Relaxed surfaces of MgWC2 (R-3m)

Miller indices refer to the conventional cell with roughly a = 3.1 Å, c = 15.9 Å. A slab's termination, or an adsorbate's site, needn't be the most stable one. Unless it was free, the lattice is the bulk crystal's, which may come from another functional.

A (10-14) slab (14 C, 7 Mg and 7 W atoms), relaxed in r2SCAN with the first 12 atoms held:
28
Lattice="3.0805 0 0 0 6.3649 0 0 0 28.1597" pbc="T T F"
C 0 0.208 11.795
W 1.54 1.691 11.868
C 0 3.175 11.94
Mg 1.54 4.874 11.868
C 1.54 1.699 14.007
Mg 0 0 14.08
W 0 3.182 14.08
C 1.54 4.666 14.153
C 0 3.19 16.219
Mg 1.54 1.491 16.292
W 1.54 4.673 16.292
C 0 6.156 16.365
C 0 3.634 7.316
Mg 1.54 1.929 7.366
C 0 0.166 7.518
W 1.54 4.955 7.614
W 0 0.342 9.564
C 1.54 5.049 9.57
C 1.54 1.704 9.699
Mg 0 3.397 9.686
Mg 0 2.968 18.473
C 1.54 4.661 18.46
C 1.54 1.316 18.59
W 0 6.023 18.596
W 1.54 1.41 20.546
C 0 6.199 20.642
C 0 2.731 20.843
Mg 1.54 4.435 20.794

A (01-15) slab (28 C, 14 Mg and 14 W atoms), relaxed in r2SCAN with the first 22 atoms held:
56
Lattice="6.1611 0 0 1.5403 6.9014 0 0 0 29.0223" pbc="T T F"
C 1.54 1.209 11.877
C 4.621 1.209 11.877
W 3.081 6.055 12.471
W 6.161 6.055 12.471
C 3.081 4 13.065
C 6.161 4 13.065
Mg 3.081 1.745 13.491
Mg 6.161 1.745 13.491
C 1.54 6.392 13.917
C 4.621 6.392 13.917
W 1.54 4.336 14.511
W 4.621 4.336 14.511
C 1.54 2.281 15.105
C 4.621 2.281 15.105
Mg 1.54 0.026 15.531
Mg 4.621 0.026 15.531
C 3.081 4.673 15.957
C 6.161 4.673 15.957
W 3.081 2.617 16.552
W 6.161 2.617 16.552
C 3.081 0.562 17.146
C 6.161 0.562 17.146
C 6.1 3.802 7.526
C 1.026 4.542 7.451
Mg 1.508 6.75 7.46
W 1.463 2.584 8.681
W 4.77 2.563 8.658
C 1.564 0.587 8.774
C 4.687 0.623 8.856
Mg 3.057 5.277 9.447
Mg 6.13 5.259 9.475
C 3.126 3.069 9.648
C 6.196 2.951 10.007
W 2.998 0.803 10.415
W 6.084 0.798 10.562
C 4.597 5.724 10.937
C 1.527 5.697 10.969
Mg 1.546 3.487 11.528
Mg 4.618 3.5 11.503
Mg 1.534 5.186 17.495
Mg 4.623 5.172 17.519
C 4.644 2.949 18.085
C 1.553 2.976 18.053
W 1.617 0.973 18.46
W 4.703 0.968 18.607
C 3.046 5.722 19.016
C 6.115 5.604 19.374
Mg 3.111 3.414 19.548
Mg 6.184 3.396 19.575
C 3.014 1.148 20.167
C 6.138 1.184 20.248
W 1.618 6.089 20.341
W 4.471 6.11 20.365
C 3.141 4.871 21.497
Mg 1.572 1.922 21.563
C 2.054 4.131 21.571

A (01-12) slab (24 C, 12 Mg and 12 W atoms), relaxed in r2SCAN with the first 20 atoms held:
48
Lattice="6.1611 0 0 3.0805 5.5697 0 0 0 29.9922" pbc="T T F"
C 3.081 3.646 12.426
C 6.161 3.646 12.426
C 1.54 0.614 12.51
C 4.621 0.614 12.51
Mg 1.54 2.556 13.732
Mg 4.621 2.556 13.732
W 3.081 5.341 13.732
W 6.161 5.341 13.732
C 3.081 1.466 15.038
C 6.161 1.466 15.038
C 4.621 4.498 14.954
C 7.701 4.498 14.954
W 1.54 0.623 16.26
W 4.621 0.623 16.26
Mg 3.081 3.408 16.26
Mg 6.161 3.408 16.26
C 3.081 5.35 17.483
C 6.161 5.35 17.483
C 1.54 2.318 17.566
C 4.621 2.318 17.566
C 4.621 4.284 7.482
C 1.541 2.686 8.305
Mg 1.543 0.665 8.55
W 3.224 3.795 8.753
W 6.018 3.795 8.75
Mg 4.624 0.853 8.857
C 4.621 2.784 9.832
C 7.703 2.819 9.835
C 3.093 5.398 9.929
C 6.156 5.395 9.927
Mg 3.084 1.682 11.238
Mg 6.158 1.682 11.24
W 7.699 4.361 11.241
W 4.619 4.538 11.326
W 6.163 1.425 18.666
W 3.083 1.602 18.751
Mg 4.623 4.281 18.752
Mg 7.698 4.281 18.754
C 1.528 0.565 20.063
C 4.626 0.569 20.066
C 3.079 3.144 20.157
C 6.161 3.18 20.16
Mg 6.158 5.111 21.136
W 1.396 2.168 21.239
W 4.764 2.168 21.242
Mg 3.078 5.299 21.442
C 3.08 3.277 21.687
C 6.161 1.679 22.51
